Relaxed point defects in GeSiO4 (C2221)

Each is one defect in a periodic cell, named by the atoms that it adds and removes. Nearby atoms may have rearranged, and its site needn't be the most stable one. Unless it was free, the lattice is the bulk crystal's, which may come from another functional.

One interstitial He atom (Ge8HeO32Si8), relaxed in r2SCAN with the lattice free:
49
Lattice="0 -7.0627 -7.0113 0 -7.0742 7.0228 -7.0818 -0.0057 7.017" pbc="T T T"
Ge -0.044 -5.777 -5.362
O -1.341 -6.809 -4.851
Si -2.216 -7.071 -3.511
O -1.341 -7.334 -2.171
Ge -0.044 -8.366 -1.66
O -2.13 -3.871 -1.321
O -3.899 -5.797 -0.368
O -0.296 -2.28 -0.389
O -0.461 -9.307 -0.265
Si -4.82 -7.095 -0.065
Si -1.389 -10.609 0
Si -1.241 -3.54 -0.006
O -0.461 -11.91 0.266
O -3.857 -8.322 0.376
O -0.296 -4.8 0.377
O -5.824 -6.811 1.166
O -2.271 -10.387 1.34
O -2.13 -3.209 1.31
Ge -3.526 -9.274 1.785
Ge -3.49 -2.228 1.752
O -4.913 -10.213 2.232
O -1.226 -6.783 2.183
O -4.802 -3.291 2.153
O -6.705 -4.835 3.042
O -3.048 -8.361 3.179
O -3.146 -1.299 3.178
Si -5.747 -3.592 3.434
He -5.287 -7.077 3.506
Si -2.114 -7.077 3.506
Si -5.747 -10.563 3.577
O -3.146 -12.855 3.834
O -3.048 -5.793 3.833
O -6.705 -9.319 3.969
O -1.226 -7.371 4.828
O -4.913 -3.941 4.78
O -4.802 -10.864 4.858
Ge -3.526 -4.88 5.227
Ge -3.49 -11.926 5.26
O -5.604 -0.401 5.577
O -2.271 -3.767 5.671
O -5.824 -7.343 5.845
O -3.857 -5.832 6.636
Si -4.82 -7.059 7.077
O -3.899 -8.357 7.38
O -5.604 -6.69 8.447
Ge -6.995 -5.72 8.818
O -6.68 -4.78 10.242
O -6.68 -9.386 10.804
Ge -6.995 -8.446 12.228
